Relaxed structures from a DFT study of gaseous NiCl2(NCMe); name: (acetonitrile)dichloronickel

They can include metastable forms and fragments. An ion may have rearranged or come apart. Learned potentials proposed many of the starting structures.

The neutral form of NiCl2(NCMe) (2 C, 2 Cl, 3 H, 1 N and 1 Ni atoms, triplet), relaxed in ωB97X-D3(BJ):
9
pbc="F F F"
Ni 1.951 0.473 -1.703
Cl 1.573 -0.95 -3.244
Cl 3.051 2.01 -0.717
C -1.462 -0.344 1.264
C -0.383 -0.085 0.322
N 0.463 0.118 -0.415
H -1.054 -0.403 2.273
H -2.189 0.468 1.212
H -1.948 -1.286 1.008

The cation of NiCl2(NCMe) (2 C, 2 Cl, 3 H, 1 N and 1 Ni atoms, charge +1, doublet), relaxed in ωB97X-D3(BJ):
9
pbc="F F F"
Ni 0.313 -1.148 -2.027
Cl 0.522 -2.081 -3.953
Cl 1.444 -3.006 -1.719
C -0.461 1.302 1.696
C -0.223 0.534 0.489
N -0.035 -0.073 -0.463
H 0.27 1.011 2.453
H -1.471 1.095 2.056
H -0.358 2.365 1.468

The anion of NiCl2(NCMe) (2 C, 2 Cl, 3 H, 1 N and 1 Ni atoms, charge -1, doublet), relaxed in ωB97X-D3(BJ):
9
pbc="F F F"
Ni -1.954 1.539 -0.46
Cl -1.534 2.456 1.443
Cl -2.214 0.503 -2.33
C 0.527 -0.514 0.17
C 1.802 -1.212 0.329
N 2.804 -1.762 0.456
H 0.54 0.443 0.693
H 0.312 -0.335 -0.884
H -0.282 -1.118 0.583

The neutral form of NiCl(NCMe) (2 C, 1 Cl, 3 H, 1 N and 1 Ni atoms, doublet), relaxed in ωB97X-D3(BJ):
8
pbc="F F F"
Ni -0.863 -0.692 2.482
Cl -1.524 -1.234 4.407
C 0.555 0.446 -1.6
C 0.091 0.077 -0.269
N -0.274 -0.214 0.776
H 0.743 -0.456 -2.183
H 1.478 1.023 -1.516
H -0.205 1.049 -2.097

The cation of NiCl(NCMe) (2 C, 1 Cl, 3 H, 1 N and 1 Ni atoms, charge +1, triplet), relaxed in ωB97X-D3(BJ):
8
pbc="F F F"
Ni -0.986 -0.535 2.527
Cl -1.431 -1.382 4.325
C 0.576 0.421 -1.596
C 0.069 0.128 -0.27
N -0.33 -0.106 0.777
H 0.806 -0.519 -2.102
H 1.481 1.026 -1.506
H -0.185 0.968 -2.155

The anion of NiCl(NCMe) (2 C, 1 Cl, 3 H, 1 N and 1 Ni atoms, charge -1, singlet), relaxed in ωB97X-D3(BJ):
8
pbc="F F F"
Ni -1.146 -1.29 1.824
Cl -1.929 -2.82 3.125
C 0.756 0.817 -1.201
C -0.086 0.87 0.057
N -0.498 -0.028 0.748
H 0.995 -0.219 -1.477
H 1.685 1.374 -1.05
H 0.222 1.296 -2.026
